Relaxed structures: β-Al0.25In0.5Ga1.25O3/β-Al0.75In0.25GaO3 on β-Al0.5In0.5GaO3(−201)

Each layer is strained to the substrate's lattice, and an alloy is one ordered cell. In a superlattice, the layers' middles were held while the interfaces relaxed.

Bulk beta-Al0.75In0.25GaO3, strained in its (-201) plane (Al0.75In0.25GaO3), relaxed in r2SCAN:
{"group": "Pm", "cell": {"a": 5.794, "b": 3.1, "c": 12.208, "beta": 101.16}, "sites": [["Al", "1a", 0.3325, 0, 0.6663], ["Al", "1b", 0.2935, 0.5, 0.1498], ["Al", "1b", 0.68, 0.5, 0.8398], ["Ga", "1a", 0.1933, 0, 0.9084], ["Ga", "1a", 0.7838, 0, 0.0786], ["Ga", "1b", 0.2118, 0.5, 0.4226], ["Ga", "1b", 0.8212, 0.5, 0.6041], ["In", "1a", 0.6767, 0, 0.3406], ["O", "1a", 0.0972, 0, 0.1496], ["O", "1a", 0.2802, 0, 0.5073], ["O", "1a", 0.4362, 0, 0.8254], ["O", "1a", 0.538, 0, 0.1587], ["O", "1a", 0.7684, 0, 0.5206], ["O", "1a", 0.8799, 0, 0.8362], ["O", "1b", 0.1367, 0.5, 0.6676], ["O", "1b", 0.2439, 0.5, 0.9931], ["O", "1b", 0.4045, 0.5, 0.3157], ["O", "1b", 0.5727, 0.5, 0.6821], ["O", "1b", 0.7331, 0.5, 0.9939], ["O", "1b", 0.9164, 0.5, 0.3395]]}

A superlattice of the two layers (12 Al, 27 Ga, 9 In and 72 O atoms), relaxed in r2SCAN:
120
Lattice="15.1189 0 0 0 3.1 0 5.9999 0 28.1008" pbc="T T T"
Al 10.054 0 0.02
Al 2.25 1.55 0.027
In 5.148 0 0.054
Al 12.724 1.55 0.075
O 13.421 0 0.988
O 11.023 1.55 0.996
O 3.198 0 1.084
O 0.83 1.55 1.245
O 5.983 1.55 1.175
O 8.598 0 1.265
Ga 15.105 0 1.823
Ga 7.693 1.55 1.797
Ga 11.13 1.55 2.856
Ga 3.418 0 2.957
O 10.324 0 3.456
O 2.615 1.55 3.54
O 12.805 1.55 3.566
O 15.426 0 3.693
O 7.552 1.55 3.67
O 5.079 0 3.794
In 8.616 0 4.771
In 13.523 0 4.76
Al 1.236 1.55 4.762
Ga 5.747 1.55 4.769
O 1.873 0 5.702
O 14.686 1.55 5.799
O 6.717 0 5.871
O 9.347 1.55 5.947
O 11.86 0 6.127
O 4.309 1.55 6.064
Ga 3.484 0 6.626
Ga 11 1.55 6.661
Ga 6.935 0 7.739
Ga 14.671 1.55 7.654
O 13.81 0 8.186
O 6.124 1.55 8.321
O 16.333 1.55 8.362
O 3.813 0 8.487
O 11.011 1.55 8.51
O 8.594 0 8.572
In 12.115 0 9.523
Al 4.73 1.55 9.519
In 17.04 0 9.565
Ga 9.247 1.55 9.574
O 5.362 0 10.47
O 10.213 0 10.628
O 3.073 1.55 10.564
O 12.83 1.55 10.708
O 7.808 1.55 10.826
O 15.358 0 10.883
Ga 6.977 0 11.365
Ga 14.49 1.55 11.389
Ga 3.08 1.55 12.413
Ga 10.438 0 12.479
O 17.33 0 12.931
O 4.736 1.55 13.131
O 9.633 1.55 13.068
O 7.324 0 13.218
O 14.499 1.55 13.232
O 12.093 0 13.303
In 15.609 0 14.245
Al 8.229 1.55 14.243
In 5.454 0 14.33
Ga 12.749 1.55 14.294
O 8.851 0 15.208
O 6.621 1.55 15.31
O 13.713 0 15.353
O 16.345 1.55 15.409
O 3.761 0 15.626
O 11.304 1.55 15.557
Ga 10.464 0 16.081
Ga 17.999 1.55 16.096
Ga 13.93 0 17.212
Ga 6.727 1.55 17.167
O 5.814 0 17.613
O 13.061 1.55 17.757
O 17.98 1.55 17.938
O 10.652 0 17.952
O 15.607 0 17.999
O 8.337 1.55 18.024
In 4.062 0 18.9
Al 9.019 0 18.947
Al 11.627 1.55 18.922
Al 16.288 1.55 18.926
O 12.304 0 19.873
O 17.227 0 19.933
O 9.977 1.55 19.878
O 4.901 1.55 20.01
O 7.537 0 20.139
O 14.854 1.55 20.103
Ga 13.994 0 20.648
Ga 6.614 1.55 20.603
Ga 10.229 1.55 21.734
Ga 17.45 0 21.797
O 9.37 0 22.259
O 16.59 1.55 22.342
O 14.185 0 22.525
O 6.435 1.55 22.469
O 19.13 0 22.583
O 11.855 1.55 22.6
In 7.602 0 23.515
Al 12.537 0 23.51
Al 15.173 1.55 23.533
Al 19.826 1.55 23.482
O 5.653 0 24.54
O 15.855 0 24.472
O 13.517 1.55 24.48
O 8.451 1.55 24.618
O 11.073 0 24.739
O 18.394 1.55 24.706
Ga 10.161 1.55 25.239
Ga 17.542 0 25.277
Ga 13.746 1.55 26.348
Ga 5.874 0 26.422
O 12.886 0 26.873
O 20.128 1.55 26.957
O 9.987 1.55 27.108
O 7.557 0 27.222
O 17.717 0 27.159
O 15.375 1.55 27.21
